Relaxed surfaces of Mg4Rh7As6 (Im-3m)

Miller indices refer to the conventional cell with roughly a = 8.1 Å. A slab's termination, or an adsorbate's site, needn't be the most stable one. Unless it was free, the lattice is the bulk crystal's, which may come from another functional.

A (111) slab (30 As, 20 Mg and 35 Rh atoms), relaxed in r2SCAN with the first 31 atoms held:
85
Lattice="11.4336 0 0 5.7168 9.9018 0 0 0 25.1453" pbc="T T F"
Rh 0 0 10.974
As 5.717 1.222 11.838
As 3.917 4.34 11.838
As 7.517 4.34 11.838
Mg 2.858 1.65 12.141
Mg 8.575 1.65 12.141
Rh 10.004 4.126 12.141
Rh 12.863 4.126 12.141
Mg 5.717 6.601 12.141
Rh 8.575 6.601 12.141
Mg 11.434 6.601 12.141
Rh 14.292 6.601 12.141
Rh 10.004 9.077 12.141
Rh 12.863 9.077 12.141
As 11.434 2.079 12.443
As 7.517 8.863 12.443
As 15.35 8.863 12.443
Rh 5.717 3.301 13.308
As 11.434 4.523 14.172
As 9.634 7.64 14.172
As 13.234 7.64 14.172
Mg 0 0 14.474
Rh 2.858 0 14.474
Mg 5.717 0 14.474
Rh 8.575 0 14.474
Rh 1.429 2.475 14.474
Rh 10.004 2.475 14.474
Mg 2.858 4.951 14.474
Mg 8.575 4.951 14.474
Rh 4.288 7.426 14.474
Rh 7.146 7.426 14.474
Mg 0 0 7.215
As 11.434 4.433 7.154
As 9.556 7.685 7.154
As 13.311 7.685 7.154
As 3.849 2.222 7.633
As 7.584 2.222 7.633
Rh 10.045 2.507 7.624
Rh 12.822 2.507 7.624
Mg 8.63 4.982 7.608
Mg 14.237 4.982 7.608
As 5.717 5.457 7.633
Rh 7.194 7.445 7.624
Rh 15.673 7.445 7.624
Mg 11.434 9.839 7.608
Rh 8.583 9.851 7.624
Rh 14.285 9.851 7.624
Rh 11.434 6.601 8.665
As 1.787 1.032 9.501
As 9.646 1.032 9.501
Mg 5.717 3.301 9.523
As 5.717 7.838 9.501
Rh 4.282 0.855 9.833
Rh 7.152 0.855 9.833
Rh 2.882 3.281 9.833
Rh 8.552 3.281 9.833
Mg 11.434 3.381 9.812
Rh 4.316 5.766 9.833
Rh 7.117 5.766 9.833
Mg 8.645 8.211 9.812
Mg 14.223 8.211 9.812
As 9.636 5.564 10.145
As 13.231 5.564 10.145
As 11.434 8.677 10.145
As 3.93 2.269 14.79
As 7.503 2.269 14.79
As 5.717 5.363 14.79
Rh 11.434 6.601 15.642
As 1.88 1.086 16.624
As 9.553 1.086 16.624
As 5.717 7.731 16.624
Rh 4.322 0.786 16.691
Rh 7.112 0.786 16.691
Rh 2.842 3.35 16.691
Rh 8.592 3.35 16.691
Mg 11.434 3.346 16.723
Rh 4.237 5.766 16.691
Rh 7.197 5.766 16.691
Mg 8.614 8.229 16.723
Mg 14.253 8.229 16.723
Mg 5.717 3.301 17.097
As 9.56 5.52 17.131
As 13.307 5.52 17.131
As 11.434 8.764 17.131
Rh 0 0 17.51

A (211) slab (24 As, 16 Mg and 28 Rh atoms), relaxed in r2SCAN:
68
Lattice="7.0016 0 0 0 11.4336 0 0 0 27.5424" pbc="T T F"
Mg 5.834 2.615 7.426
As 6.26 11.306 7.545
As 1.468 3.834 7.8
As 1.459 7.622 7.867
Rh 1.161 1.472 8.176
Rh 1.209 9.976 8.236
Mg 3.561 0.018 8.475
Rh 3.508 2.958 8.795
Mg 3.289 5.735 8.858
Rh 3.439 8.506 8.914
Rh 0.178 5.715 8.97
Rh 5.813 1.388 9.72
As 5.548 7.531 9.702
Rh 5.817 10.028 9.674
As 5.52 3.981 9.81
As 0.88 0.021 10.087
Mg 1.123 2.948 10.463
Mg 1.128 8.515 10.506
As 3.791 1.804 11.037
As 1.503 5.733 10.986
As 3.819 9.656 11.059
Rh 3.525 4.296 11.324
Rh 3.552 7.145 11.334
Mg 5.868 5.753 12.022
Rh 2.334 0.005 12.124
Rh 5.84 2.88 12.107
Rh 5.842 8.57 12.104
Mg 5.816 11.43 12.123
Rh 1.178 4.286 12.966
Rh 1.178 7.159 12.98
As 0.867 1.799 13.17
As 0.864 9.652 13.174
As 3.235 5.731 13.352
Mg 3.502 2.868 13.772
Mg 3.499 8.585 13.771
As 3.767 0.014 14.191
As 6.137 3.935 14.368
As 6.135 7.516 14.373
Rh 5.824 1.442 14.563
Rh 5.824 10.003 14.577
Rh 1.16 2.853 15.438
Mg 1.186 5.713 15.419
Rh 4.667 5.722 15.419
Rh 1.162 8.597 15.435
Mg 1.134 0.037 15.521
Rh 3.45 1.428 16.209
Rh 3.477 10.013 16.218
As 3.182 3.939 16.484
As 3.211 7.521 16.505
As 5.499 0.016 16.556
Mg 5.873 2.798 17.037
Mg 5.879 8.665 17.079
As 6.122 5.738 17.455
As 1.482 9.698 17.732
As 1.453 1.814 17.84
Rh 1.188 7.105 17.823
Rh 1.185 4.311 17.868
Rh 3.563 2.79 18.629
Rh 6.824 11.432 18.572
Mg 3.713 0.018 18.685
Rh 3.493 8.675 18.748
Mg 3.441 5.735 19.067
Rh 5.793 4.259 19.307
Rh 5.841 7.189 19.366
As 5.543 1.905 19.675
As 5.533 9.551 19.742
As 0.742 5.589 19.997
Mg 1.167 8.331 20.116

A (110) slab (12 As, 8 Mg and 14 Rh atoms), relaxed in r2SCAN with the first 15 atoms held:
34
Lattice="7.0016 0 0 -2.3339 6.6012 0 0 0 24.3444" pbc="T T F"
Rh 3.501 0 10.028
Mg 1.167 1.65 10.028
Rh -1.167 3.301 10.028
Mg 3.501 4.951 10.028
As 3.804 2.261 11.087
As 0.864 4.34 11.087
Rh 5.835 0.825 11.458
Rh -1.167 5.776 11.458
Mg 3.501 0 12.887
As 0.864 1.222 12.887
Mg -1.167 3.301 12.887
Rh 2.334 3.301 12.887
As 3.804 5.379 12.887
Rh 5.835 0.825 14.316
Rh -1.167 5.776 14.316
As 1.395 1.972 7.197
As 3.273 4.629 7.197
Mg 3.501 0 7.343
Mg -1.167 3.301 7.343
Rh 0 0 7.58
Rh 3.509 2.47 8.476
Rh 1.159 4.131 8.476
As 5.486 1.072 9.01
As -0.818 5.529 9.01
As 3.796 2.266 14.62
As 0.871 4.335 14.62
Rh 3.501 0 15.668
Rh -1.167 3.301 15.668
Mg 1.019 1.442 15.997
Mg 3.648 5.16 15.997
As 5.376 1.149 16.927
Rh 3.365 2.572 16.875
Rh 1.303 4.029 16.875
As -0.708 5.452 16.927

A (100) slab (18 As, 12 Mg and 21 Rh atoms), relaxed in r2SCAN with the first 24 atoms held:
51
Lattice="8.0848 0 0 0 8.0848 0 0 0 25.9427" pbc="T T F"
As 0 0 10.688
Rh 4.042 0 11.212
Mg 2.021 2.021 11.212
Mg 6.064 2.021 11.212
Rh 0 4.042 11.212
Mg 2.021 6.064 11.212
Mg 6.064 6.064 11.212
As 4.042 4.042 11.737
Rh 0 0 13.234
As 2.546 0 13.234
As 5.539 0 13.234
Rh 4.042 2.021 13.234
As 0 2.546 13.234
Rh 2.021 4.042 13.234
Rh 6.064 4.042 13.234
As 0 5.539 13.234
Rh 4.042 6.064 13.234
As 4.042 4.042 14.73
Rh 4.042 0 15.255
Mg 2.021 2.021 15.255
Mg 6.064 2.021 15.255
Rh 0 4.042 15.255
Mg 2.021 6.064 15.255
Mg 6.064 6.064 15.255
Mg 1.915 1.915 7.188
Mg 6.17 1.915 7.188
Mg 1.915 6.17 7.188
Mg 6.17 6.17 7.188
Rh 4.042 0 7.262
Rh 0 4.042 7.262
As 0 0 7.689
As 4.042 1.531 9.117
As 1.531 4.042 9.117
As 6.554 4.042 9.117
As 4.042 6.554 9.117
Rh 2.012 0 9.269
Rh 6.073 0 9.269
Rh 0 2.012 9.269
Rh 4.042 4.042 9.333
Rh 0 6.073 9.269
As 0 0 15.798
Rh 4.042 4.042 17.044
Rh 2.04 0 17.198
Rh 6.044 0 17.198
Rh 0 2.04 17.198
Rh 0 6.044 17.198
As 4.042 1.499 17.299
As 1.499 4.042 17.299
As 6.585 4.042 17.299
As 4.042 6.585 17.299
As 0 0 18.622

A (110) slab (24 As, 16 Mg and 28 Rh atoms), relaxed in r2SCAN:
68
Lattice="7.0016 0 0 -2.3339 13.2024 0 0 0 25.7736" pbc="T T F"
As -0.866 11.147 7.239
As 5.552 2.037 7.334
Mg 3.514 0.013 7.415
Mg 3.563 10.009 7.456
Rh 4.628 13.161 7.566
Rh 1.17 10.788 8.56
Rh 3.589 2.379 8.694
Rh 5.821 3.977 8.748
Rh -1.153 9.219 8.7
As 0.762 5.486 8.84
As 3.95 7.61 8.846
As 1.477 1.196 8.951
As 3.137 12.137 9.072
Mg 1.255 8.127 9.648
Mg 3.436 5.016 9.731
Mg -1.216 11.66 9.961
Mg 5.868 1.605 10.059
Rh 1.179 3.344 10.104
Rh -1.143 6.606 10.073
Rh 3.47 9.847 10.107
Rh 1.126 13.194 10.147
As 3.175 2.3 11.127
As 6.12 4.382 11.107
As -1.454 8.845 11.086
As 1.429 10.883 11.083
Rh 1.153 0.837 11.467
Rh 1.166 5.787 11.455
Rh 3.514 7.411 11.456
Rh 3.492 12.351 11.484
As 6.12 1.218 12.887
Mg 1.114 3.337 12.887
Rh 4.67 3.31 12.887
As 3.191 5.366 12.887
Mg -1.155 6.633 12.887
As 1.478 7.826 12.887
Rh -0.023 9.874 12.887
Mg 3.503 9.865 12.887
As -1.462 11.975 12.887
Mg 1.154 13.166 12.887
Rh 1.153 0.837 14.306
Rh 1.166 5.787 14.319
Rh 3.514 7.411 14.317
Rh 3.492 12.351 14.29
As 3.175 2.3 14.647
As 6.12 4.382 14.666
As -1.454 8.845 14.687
As 1.429 10.883 14.691
Rh 1.126 13.194 15.627
Mg 5.868 1.605 15.715
Rh 1.179 3.344 15.67
Rh -1.143 6.606 15.701
Rh 3.47 9.847 15.666
Mg -1.216 11.66 15.813
Mg 3.436 5.016 16.042
Mg 1.255 8.127 16.126
As 3.137 12.137 16.701
As 1.477 1.196 16.823
As 0.762 5.486 16.934
As 3.95 7.61 16.928
Rh 5.821 3.977 17.025
Rh 3.589 2.379 17.08
Rh -1.153 9.219 17.073
Rh 1.17 10.788 17.214
Rh 4.628 13.161 18.207
Mg 3.563 10.009 18.318
Mg 3.514 0.013 18.358
As 5.552 2.037 18.44
As -0.866 11.147 18.534
